Relaxed point defects in RuAsSe (P21/c)

Each is one defect in a periodic cell, named by the atoms that it adds and removes. Nearby atoms may have rearranged, and its site needn't be the most stable one. Unless it was free, the lattice is the bulk crystal's, which may come from another functional.

One Ru vacancy (As24Ru23Se24), relaxed in r2SCAN:
71
Lattice="1.3894 0 11.4071 8.4616 -6.0873 -5.7071 19.702 0 11.3998" pbc="T T T"
As 9.073 -5.241 -2.062
Se 5.848 -3.819 -1.796
Ru 11.236 -6.081 -1.234
As 4.21 -2.235 -0.71
As 7.975 -3.849 0.704
Se 10.79 -5.314 1.048
Ru 13.086 -6.077 1.141
Se 16.903 -5.308 1.053
Ru 19.2 -6.083 1.166
Ru 10.147 -3.035 1.672
Se 6.356 -2.268 1.785
As 3.151 -0.858 2.161
As 19.009 -5.286 3.53
As 12.862 -5.327 3.552
Se 9.608 -3.831 3.917
Se 15.714 -3.822 3.896
Ru 5.807 -3.06 4.024
Ru 11.914 -3.071 4.033
Se 5.137 -0.772 4.604
As 7.973 -2.25 5.003
As 14.073 -2.251 4.999
As 11.797 -3.825 6.414
As 17.834 -3.847 6.388
Se 26.795 -5.331 6.74
Se 14.558 -5.323 6.769
Se 20.644 -5.314 6.757
Ru 16.864 -6.071 6.865
Ru 22.943 -6.079 6.87
Ru 7.798 -3.047 7.369
Ru 13.904 -3.024 7.377
Ru 19.991 -3.032 7.361
Se 10.098 -2.28 7.488
Se 16.202 -2.27 7.495
As 6.786 -0.801 7.845
As 12.902 -0.802 7.854
As 16.66 -5.285 9.241
As 22.752 -5.285 9.232
Se 13.345 -3.804 9.61
Se 19.465 -3.82 9.608
Ru 9.541 -3.058 9.736
Ru 15.665 -3.062 9.736
Ru 21.755 -3.047 9.712
Ru 6.596 -0.013 10.218
Ru 12.705 -0.012 10.224
Se 2.753 -0.771 10.349
Se 8.905 -0.76 10.336
Se 15.006 -0.782 10.34
As 11.713 -2.237 10.711
As 17.829 -2.24 10.707
As 15.488 -3.849 12.104
As 21.559 -3.832 12.11
Se 24.379 -5.327 12.453
Ru 26.677 -6.078 12.58
Ru 17.671 -3.017 13.071
Ru 23.759 -3.02 13.078
Se 13.842 -2.271 13.201
Se 19.999 -2.229 13.224
As 16.674 -0.773 13.538
As 10.549 -0.804 13.564
As 26.49 -5.286 14.938
Se 23.208 -3.816 15.312
Ru 19.405 -3.06 15.414
Ru 10.355 -0.018 15.93
Ru 16.448 -0.015 15.923
Se 12.656 -0.781 16.04
Se 18.73 -0.784 16.048
As 21.549 -2.242 16.4
As 25.334 -3.856 17.792
Se 23.684 -2.272 18.875
As 20.383 -0.807 19.251
Ru 20.165 -0.018 21.603

One Se vacancy (As24Ru24Se23), relaxed in r2SCAN:
71
Lattice="1.3894 0 11.4071 8.4616 -6.0873 -5.7071 19.702 0 11.3998" pbc="T T T"
Ru 9.362 -5.995 -4.524
As 9.177 -5.249 -2.109
Se 5.907 -3.799 -1.821
As 4.256 -2.273 -0.713
As 7.971 -3.862 0.733
Se 16.886 -5.297 1.043
Ru 19.2 -5.978 1.117
Se 10.79 -5.313 1.057
Ru 13.09 -6.065 1.174
Ru 10.138 -3.038 1.663
Se 6.335 -2.257 1.803
As 3.051 -0.797 2.163
As 12.923 -5.303 3.536
As 19.019 -5.28 3.524
Se 9.611 -3.813 3.897
Se 15.72 -3.823 3.905
Ru 11.926 -3.071 4.046
Ru 5.817 -3.048 4.038
Ru 2.87 -0.012 4.527
Se 5.177 -0.773 4.646
As 14.087 -2.227 4.996
As 8.035 -2.229 5.054
As 11.872 -3.929 6.31
As 17.837 -3.848 6.38
Se 26.719 -5.263 6.734
Se 14.559 -5.329 6.759
Se 20.64 -5.311 6.755
Ru 16.849 -6.069 6.868
Ru 22.937 -6.073 6.868
Ru 7.614 -3.046 7.293
Ru 13.865 -3.034 7.358
Ru 19.979 -3.024 7.373
Se 16.188 -2.272 7.481
As 12.837 -0.791 7.84
As 6.771 -0.823 7.851
As 16.666 -5.287 9.242
As 22.779 -5.277 9.232
Se 13.39 -3.821 9.622
Se 19.459 -3.807 9.608
Ru 15.676 -3.058 9.715
Ru 21.76 -3.057 9.726
Ru 9.624 -3.099 9.934
Ru 6.617 -0.022 10.218
Ru 12.723 -0.002 10.217
Se 2.797 -0.777 10.345
Se 8.927 -0.805 10.327
Se 15.016 -0.772 10.33
As 11.76 -2.226 10.647
As 17.826 -2.228 10.71
As 15.479 -3.842 12.094
As 21.593 -3.84 12.1
Se 24.38 -5.317 12.455
Ru 26.678 -6.074 12.58
Ru 17.634 -3.01 13.075
Ru 23.734 -3.03 13.075
Se 13.826 -2.272 13.178
Se 19.936 -2.245 13.198
As 10.544 -0.807 13.555
As 16.648 -0.786 13.554
As 26.504 -5.277 14.947
Se 23.221 -3.808 15.32
Ru 19.407 -3.051 15.426
Ru 10.365 -0.006 15.92
Ru 16.456 -0.015 15.924
Se 12.66 -0.767 16.04
Se 18.756 -0.772 16.04
As 21.569 -2.236 16.408
As 25.294 -3.856 17.782
Se 23.666 -2.262 18.892
As 20.383 -0.798 19.259
Ru 20.21 -0.003 21.63
